Relaxed structures: Fm-3m LiBr(110) on Fm-3m Mg2Sn(110)

3 cells of LiBr(110) on 2 of Mg2Sn(110), with [1-1-2] along [001]; the film is strained by +1.1% and +1.1% in the plane and −0.4% along its normal. The learned potential PET-MAD placed the film on the substrate, for up to three pairs of terminations. DFT then relaxed up to 6 Å on each side of the interface, with the rest of the substrate held and the rest of the film rigid, and the same atoms of each slab alone.

The interface (30 Br, 30 Li, 40 Mg and 20 Sn atoms), relaxed in r2SCAN+rVV10:
120
Lattice="0 6.7374 0 -9.5282 0 0 0 0 56" pbc="T T F"
Sn -7.144 3.37 6.986
Sn -2.38 3.37 6.986
Mg -9.525 1.825 7.271
Mg -4.761 1.825 7.271
Mg -9.525 4.908 7.272
Mg -4.761 4.908 7.272
Sn -4.766 0 9.481
Sn -0.001 0 9.481
Mg -7.146 1.732 9.454
Mg -2.381 1.732 9.454
Mg -7.143 5.004 9.451
Mg -2.379 5.004 9.451
Mg -4.764 1.684 11.877
Mg 0 1.684 11.877
Sn -7.146 3.369 11.877
Sn -2.382 3.369 11.877
Mg -4.764 5.053 11.877
Mg 0 5.053 11.877
Sn -4.764 0 14.259
Sn 0 0 14.259
Mg -7.146 1.684 14.259
Mg -2.382 1.684 14.259
Mg -7.146 5.053 14.259
Mg -2.382 5.053 14.259
Mg -4.764 1.684 16.641
Mg 0 1.684 16.641
Sn -7.146 3.369 16.641
Sn -2.382 3.369 16.641
Mg -4.764 5.053 16.641
Mg 0 5.053 16.641
Sn -4.764 0 19.023
Sn 0 0 19.023
Mg -7.146 1.684 19.023
Mg -2.382 1.684 19.023
Mg -7.146 5.053 19.023
Mg -2.382 5.053 19.023
Mg -4.764 1.684 21.405
Mg 0 1.684 21.405
Sn -7.146 3.369 21.405
Sn -2.382 3.369 21.405
Mg -4.764 5.053 21.405
Mg 0 5.053 21.405
Sn -4.764 0 23.787
Sn 0 0 23.787
Mg -7.146 1.684 23.787
Mg -2.382 1.684 23.787
Mg -7.146 5.053 23.787
Mg -2.382 5.053 23.787
Mg -9.524 1.64 26.212
Mg -4.756 1.666 26.172
Sn -7.15 3.372 26.172
Sn -2.369 3.359 26.204
Mg -4.739 5.083 26.184
Mg -0.014 5.075 26.243
Mg -2.337 1.456 28.328
Mg -7.17 1.482 28.356
Mg -2.426 5.043 28.541
Mg -7.095 5.098 28.488
Sn -4.724 0.004 28.58
Sn -0.009 6.653 28.762
Br -6.989 3.199 30.366
Li -4.755 1.838 30.817
Br -2.659 3.795 31.163
Li -1.089 5.97 31.373
Br -6.029 6.7 32.13
Li -7.203 4.615 32.294
Li -1.478 3.078 33.461
Br -9.267 5.078 33.517
Br -2.597 0.732 33.571
Li -4.383 5.542 33.696
Br -5.784 3.226 33.863
Li -7.136 1.054 34.011
Br -9.015 1.859 35.542
Li -1.11 6.4 35.469
Li -4.16 1.929 35.58
Br -2.668 4.155 35.579
Li -7.447 4.12 35.692
Br -5.82 6.447 35.757
Li -7.426 0.786 37.535
Br -2.662 0.786 37.535
Br -5.838 3.032 37.535
Li -1.074 3.032 37.535
Br -9.014 5.278 37.535
Li -4.25 5.278 37.535
Br -9.014 1.909 39.451
Li -4.25 1.909 39.451
Li -7.426 4.155 39.451
Br -2.662 4.155 39.451
Br -5.838 6.401 39.451
Li -1.074 6.401 39.451
Li -7.426 0.786 41.366
Br -2.662 0.786 41.366
Br -5.838 3.032 41.366
Li -1.074 3.032 41.366
Br -9.014 5.278 41.366
Li -4.25 5.278 41.366
Br -9.014 1.909 43.281
Li -4.25 1.909 43.281
Li -7.426 4.155 43.281
Br -2.662 4.155 43.281
Br -5.838 6.401 43.281
Li -1.074 6.401 43.281
Li -7.437 0.782 45.09
Li -1.085 3.028 45.09
Li -4.261 5.274 45.09
Br -2.668 0.778 45.176
Br -5.844 3.024 45.176
Br -9.02 5.269 45.176
Br -9.02 1.906 47.057
Br -2.668 4.152 47.057
Br -5.844 6.397 47.057
Li -4.252 1.909 47.283
Li -7.428 4.155 47.283
Li -1.076 6.401 47.283
Li -7.422 0.8 48.661
Li -1.07 3.046 48.661
Li -4.246 5.292 48.661
Br -2.659 0.794 49.031
Br -5.835 3.04 49.031
Br -9.011 5.286 49.031

The strained slab of Fm-3m LiBr(110) alone (30 Br and 30 Li atoms), relaxed in r2SCAN+rVV10:
60
Lattice="0 6.7374 0 -9.5282 0 0 0 0 30.72" pbc="T T F"
Br -9.021 1.86 6.738
Br -2.669 4.106 6.738
Br -5.845 6.351 6.738
Li -4.259 1.86 7.107
Li -7.435 4.106 7.107
Li -1.083 6.352 7.107
Li -7.43 0.741 8.487
Li -1.078 2.986 8.487
Li -4.254 5.232 8.487
Br -2.666 0.74 8.71
Br -5.842 2.986 8.71
Br -9.018 5.232 8.71
Br -9.015 1.859 10.592
Br -2.663 4.105 10.592
Br -5.839 6.35 10.592
Li -4.254 1.863 10.673
Li -7.43 4.109 10.673
Li -1.078 6.354 10.673
Li -7.426 0.736 12.486
Br -2.662 0.736 12.486
Br -5.838 2.982 12.486
Li -1.074 2.982 12.486
Br -9.014 5.228 12.486
Li -4.25 5.228 12.486
Br -9.014 1.859 14.401
Li -4.25 1.859 14.401
Li -7.426 4.105 14.401
Br -2.662 4.105 14.401
Br -5.838 6.351 14.401
Li -1.074 6.351 14.401
Li -7.426 0.736 16.317
Br -2.662 0.736 16.317
Br -5.838 2.982 16.317
Li -1.074 2.982 16.317
Br -9.014 5.228 16.317
Li -4.25 5.228 16.317
Br -9.014 1.859 18.232
Li -4.25 1.859 18.232
Li -7.426 4.105 18.232
Br -2.662 4.105 18.232
Br -5.838 6.351 18.232
Li -1.074 6.351 18.232
Li -7.437 0.732 20.041
Li -1.085 2.978 20.041
Li -4.261 5.223 20.041
Br -2.668 0.728 20.127
Br -5.844 2.974 20.127
Br -9.02 5.219 20.127
Br -9.021 1.856 22.008
Br -2.669 4.101 22.008
Br -5.845 6.347 22.008
Li -4.252 1.859 22.234
Li -7.428 4.105 22.234
Li -1.076 6.351 22.234
Li -7.422 0.75 23.612
Li -1.07 2.996 23.612
Li -4.246 5.242 23.612
Br -2.659 0.744 23.982
Br -5.835 2.99 23.982
Br -9.011 5.236 23.982
